Relaxed structures: P42/mnm MoO2(001) on I-4 BAsO4(100)

4 cells of MoO2(001) on 3 of BAsO4(100), with [110] along [001]; the film is strained by −2.0% and −4.0% in the plane and +3.5% along its normal. The learned potential PET-MAD placed the film on the substrate, for up to three pairs of terminations. DFT then relaxed up to 6 Å on each side of the interface, with the rest of the substrate held and the rest of the film rigid, and the same atoms of each slab alone.

The interface (27 As, 27 B, 36 Mo and 180 O atoms), relaxed in r2SCAN+rVV10:
270
Lattice="0 6.8046 0 -13.3417 0 0 0 0 48" pbc="T T F"
O -10.385 4.058 7.25
O -5.937 4.058 7.25
O -1.49 4.058 7.25
O -12.418 5.933 7.941
O -7.971 5.933 7.941
O -3.524 5.933 7.941
As -11.061 4.945 8.388
As -6.614 4.945 8.388
As -2.167 4.945 8.388
B -13.204 6.535 8.885
B -8.757 6.535 8.885
B -4.31 6.535 8.885
O -10.047 6.198 9.133
O -5.6 6.198 9.133
O -1.152 6.198 9.133
O -12.642 0.785 9.593
O -8.195 0.785 9.593
O -3.748 0.785 9.593
O -11.795 4.258 9.789
O -7.348 4.258 9.789
O -2.9 4.258 9.789
O -10.142 2.603 10.07
O -5.695 2.603 10.07
O -1.248 2.603 10.07
As -8.924 1.728 10.821
As -4.477 1.728 10.821
As -0.03 1.728 10.821
B -11.128 3.441 10.772
B -6.681 3.441 10.772
B -2.234 3.441 10.772
O -12.133 2.638 11.504
O -7.686 2.638 11.504
O -3.239 2.638 11.504
O -10.395 4.206 11.797
O -5.947 4.206 11.797
O -1.5 4.206 11.797
O -9.627 0.8 12.038
O -5.18 0.8 12.038
O -0.732 0.8 12.038
O -12.349 6.006 12.304
O -7.902 6.006 12.304
O -3.455 6.006 12.304
B -8.895 0 13.031
B -4.447 0 13.031
B 0 0 13.031
As -11.118 5.103 13.031
As -6.671 5.103 13.031
As -2.224 5.103 13.031
O -9.886 6.006 13.764
O -5.439 6.006 13.764
O -0.992 6.006 13.764
O -12.608 0.798 14.023
O -8.161 0.798 14.023
O -3.714 0.798 14.023
O -11.852 4.2 14.262
O -7.404 4.2 14.262
O -2.957 4.2 14.262
O -10.126 2.604 14.521
O -5.679 2.604 14.521
O -1.232 2.604 14.521
As -8.895 1.701 15.254
As -4.447 1.701 15.254
As 0 1.701 15.254
B -11.118 3.402 15.254
B -6.671 3.402 15.254
B -2.224 3.402 15.254
O -12.11 2.604 15.988
O -7.663 2.604 15.988
O -3.216 2.604 15.988
O -10.384 4.2 16.246
O -5.937 4.2 16.246
O -1.49 4.2 16.246
O -9.628 0.798 16.486
O -5.181 0.798 16.486
O -0.734 0.798 16.486
O -12.35 6.006 16.744
O -7.902 6.006 16.744
O -3.455 6.006 16.744
B -8.895 0 17.478
B -4.447 0 17.478
B 0 0 17.478
As -11.118 5.103 17.478
As -6.671 5.103 17.478
As -2.224 5.103 17.478
O -9.886 6.006 18.212
O -5.439 6.006 18.212
O -0.992 6.006 18.212
O -12.608 0.798 18.47
O -8.161 0.798 18.47
O -3.714 0.798 18.47
O -11.852 4.2 18.71
O -7.404 4.2 18.71
O -2.957 4.2 18.71
O -10.126 2.604 18.968
O -5.679 2.604 18.968
O -1.232 2.604 18.968
As -8.895 1.701 19.702
As -4.447 1.701 19.702
As 0 1.701 19.702
B -11.118 3.402 19.702
B -6.671 3.402 19.702
B -2.224 3.402 19.702
O -12.11 2.604 20.435
O -7.663 2.604 20.435
O -3.216 2.604 20.435
O -10.384 4.2 20.694
O -5.937 4.2 20.694
O -1.49 4.2 20.694
O -9.628 0.798 20.933
O -5.181 0.798 20.933
O -0.734 0.798 20.933
O -12.35 6.006 21.192
O -7.902 6.006 21.192
O -3.455 6.006 21.192
As -11.13 5.089 21.914
As -6.681 5.091 21.933
As -2.221 5.114 21.908
B -13.34 6.802 21.912
B -8.909 6.786 21.93
B -4.459 6.799 21.917
O -9.908 5.991 22.645
O -5.448 6.001 22.648
O -0.992 6.009 22.643
O -12.591 0.8 22.887
O -3.74 0.823 22.901
O -8.184 0.732 22.984
O -11.829 4.12 23.096
O -2.957 4.188 23.1
O -7.418 4.212 23.174
O -1.212 2.618 23.305
O -10.105 2.534 23.508
O -5.687 2.659 23.495
As -13.331 1.75 24.058
As -4.414 1.769 24.114
B -2.163 3.44 24.086
As -8.879 1.637 24.228
B -11.09 3.408 24.165
B -6.705 3.467 24.241
O -3.156 2.623 24.837
O -12.128 2.6 24.87
O -7.675 2.574 24.923
O -1.439 4.226 25.024
O -10.487 4.282 25.125
O -6.072 4.3 25.224
O -0.781 0.852 25.272
O -3.188 6.115 25.39
O -9.579 0.762 25.533
O -4.999 0.874 25.463
O -12.306 6.148 25.514
B -0.205 6.544 25.871
B -4.098 0.008 26.083
O -8.201 5.679 26.065
B -9.306 6.412 26.287
As -11.53 4.765 26.441
As -2.283 4.874 26.418
As -6.684 4.953 26.723
O -0.923 5.948 26.873
O -10.321 6.038 27.191
O -4.165 6.667 27.439
O -7.022 3.364 27.49
O -0.843 3.037 27.592
O -9.698 3.154 27.806
Mo -8.338 3.116 28.803
O -8.157 1.3 29.175
O -11.555 1.613 29.196
Mo -1.465 3.066 29.169
O -11.638 4.617 29.249
O -8.149 5.012 29.239
Mo -11.546 6.522 29.188
Mo -4.803 6.558 29.182
O -4.877 1.637 29.326
O -4.888 4.662 29.308
O -1.696 1.201 29.352
O -1.632 4.949 29.378
Mo -11.502 3.114 30.438
O -10.057 6.475 30.407
Mo -8.139 6.501 30.549
O -13.041 6.576 30.453
O -6.226 6.566 30.499
O -0.18 3.034 30.575
Mo -4.952 3.143 30.558
O -9.574 3.165 30.565
O -3.573 6.501 30.611
Mo -1.616 6.493 30.642
O -6.849 3.102 30.683
O -2.976 3.136 30.678
Mo -11.55 6.525 31.689
O -8.304 1.21 31.898
O -11.471 1.616 31.859
O -11.615 4.615 31.852
O -8.176 5.035 31.917
O -1.614 1.214 31.973
O -4.868 1.633 31.969
Mo -8.244 3.123 32.048
O -4.99 4.637 31.972
O -1.463 4.99 31.977
Mo -1.585 3.104 32.125
Mo -4.923 6.54 32.183
Mo -11.566 3.119 33.094
Mo -4.922 3.131 33.224
Mo -8.307 6.531 33.178
Mo -1.49 6.512 33.227
O -12.901 6.587 33.207
O -10.207 6.448 33.289
O -6.78 3.029 33.393
O -0.07 3.026 33.42
O -9.732 3.205 33.407
O -3.053 3.215 33.409
O -3.409 6.44 33.359
O -6.425 6.611 33.402
O -8.323 1.179 34.689
O -1.653 1.179 34.689
O -11.501 1.658 34.69
O -4.83 1.658 34.69
Mo -8.242 3.12 34.692
Mo -1.572 3.12 34.692
O -11.659 4.582 34.689
O -4.988 4.582 34.689
O -8.166 5.061 34.69
O -1.495 5.061 34.69
Mo -11.578 6.522 34.692
Mo -4.907 6.522 34.692
O -6.835 3.055 36.114
O -0.164 3.055 36.114
O -9.65 3.182 36.114
O -2.979 3.182 36.114
O -10.17 6.458 36.114
O -3.499 6.458 36.114
O -12.985 6.585 36.114
O -6.314 6.585 36.114
Mo -11.579 3.118 36.305
Mo -4.908 3.118 36.305
Mo -8.243 6.52 36.305
Mo -1.573 6.52 36.305
O -8.314 1.187 37.6
O -1.643 1.187 37.6
O -11.506 1.647 37.6
O -4.835 1.647 37.6
Mo -8.244 3.118 37.6
Mo -1.573 3.118 37.6
O -11.649 4.589 37.6
O -4.979 4.589 37.6
O -8.171 5.049 37.6
O -1.5 5.049 37.6
Mo -11.579 6.52 37.6
Mo -4.909 6.52 37.6
O -6.78 3.045 38.892
O -0.11 3.045 38.892
O -9.704 3.193 38.894
O -3.034 3.193 38.894
O -10.116 6.447 38.892
O -3.445 6.447 38.892
O -13.04 6.595 38.894
O -6.369 6.595 38.894
Mo -11.579 3.117 38.978
Mo -4.908 3.117 38.978
Mo -8.244 6.519 38.978
Mo -1.573 6.519 38.978
Mo -8.242 3.119 40.11
Mo -1.572 3.119 40.11
Mo -11.578 6.521 40.11
Mo -4.907 6.521 40.11
O -8.288 1.284 40.377
O -1.617 1.284 40.377
O -11.532 1.554 40.379
O -4.861 1.554 40.379
O -11.623 4.686 40.377
O -4.953 4.686 40.377
O -8.196 4.956 40.379
O -1.526 4.956 40.379

The strained slab of P42/mnm MoO2(001) alone (36 Mo and 72 O atoms), relaxed in r2SCAN+rVV10:
108
Lattice="0 6.8046 0 -13.3417 0 0 0 0 25.6" pbc="T T F"
O -2.796 2.168 7.197
O -12.488 2.519 7.209
O -12.592 5.557 7.2
O -2.696 5.944 7.189
Mo -6.016 0.651 7.329
O -9.284 2.19 7.319
O -5.997 2.498 7.323
Mo -9.263 4.038 7.336
O -6.114 5.608 7.334
O -9.169 5.888 7.332
Mo -12.611 0.636 7.391
Mo -2.677 4.056 7.375
Mo -2.738 0.655 8.507
O -0.813 0.732 8.501
Mo -12.556 4.036 8.534
O -1.136 3.96 8.487
O -11.14 0.55 8.593
O -4.147 4.142 8.576
Mo -9.242 0.636 8.729
O -4.626 0.56 8.732
O -10.665 4.129 8.711
Mo -6.039 4.054 8.738
O -7.351 0.737 8.768
O -7.927 3.952 8.76
Mo -12.676 0.637 9.818
Mo -2.614 4.055 9.805
O -2.719 2.133 9.9
O -12.57 2.557 9.91
O -12.748 5.523 9.896
O -2.54 5.975 9.886
O -9.426 2.145 10.027
O -5.859 2.545 10.034
O -6.069 5.555 10.047
O -9.218 5.939 10.042
Mo -5.959 0.649 10.229
Mo -9.325 4.041 10.224
Mo -2.595 0.648 11.166
Mo -12.694 4.044 11.176
O -11.305 0.554 11.303
Mo -9.366 0.643 11.301
Mo -5.919 4.047 11.308
O -3.977 4.138 11.29
O -0.698 0.72 11.371
O -1.258 3.97 11.356
O -4.443 0.555 11.493
O -7.479 0.746 11.464
O -7.81 3.944 11.458
O -10.841 4.135 11.484
Mo -12.647 0.644 12.774
Mo -5.976 0.644 12.774
O -9.393 2.106 12.771
O -2.722 2.106 12.771
O -12.57 2.585 12.772
O -5.899 2.585 12.772
Mo -9.312 4.046 12.774
Mo -2.641 4.046 12.774
O -12.728 5.508 12.771
O -6.057 5.508 12.771
O -9.235 5.987 12.772
O -2.564 5.987 12.772
O -11.239 0.579 14.195
O -4.568 0.579 14.195
O -7.383 0.706 14.195
O -0.713 0.706 14.195
O -7.904 3.982 14.195
O -1.233 3.982 14.195
O -10.719 4.109 14.195
O -4.048 4.109 14.195
Mo -9.313 0.642 14.387
Mo -2.642 0.642 14.387
Mo -12.648 4.044 14.387
Mo -5.977 4.044 14.387
Mo -12.649 0.642 15.681
Mo -5.978 0.642 15.681
O -9.383 2.113 15.681
O -2.712 2.113 15.681
O -12.575 2.573 15.681
O -5.904 2.573 15.681
Mo -9.313 4.044 15.681
Mo -2.642 4.044 15.681
O -12.719 5.516 15.681
O -6.048 5.516 15.681
O -9.24 5.975 15.681
O -2.569 5.975 15.681
O -11.185 0.569 16.973
O -4.514 0.569 16.973
O -7.438 0.717 16.976
O -0.767 0.717 16.976
O -7.849 3.971 16.973
O -1.179 3.971 16.973
O -10.774 4.12 16.976
O -4.103 4.12 16.976
Mo -9.313 0.641 17.059
Mo -2.642 0.641 17.059
Mo -12.648 4.043 17.059
Mo -5.977 4.043 17.059
Mo -12.647 0.643 18.191
Mo -5.976 0.643 18.191
Mo -9.312 4.045 18.191
Mo -2.641 4.045 18.191
O -9.357 2.21 18.458
O -2.686 2.21 18.458
O -12.601 2.48 18.461
O -5.93 2.48 18.461
O -12.693 5.613 18.458
O -6.022 5.613 18.458
O -9.265 5.882 18.461
O -2.595 5.882 18.461
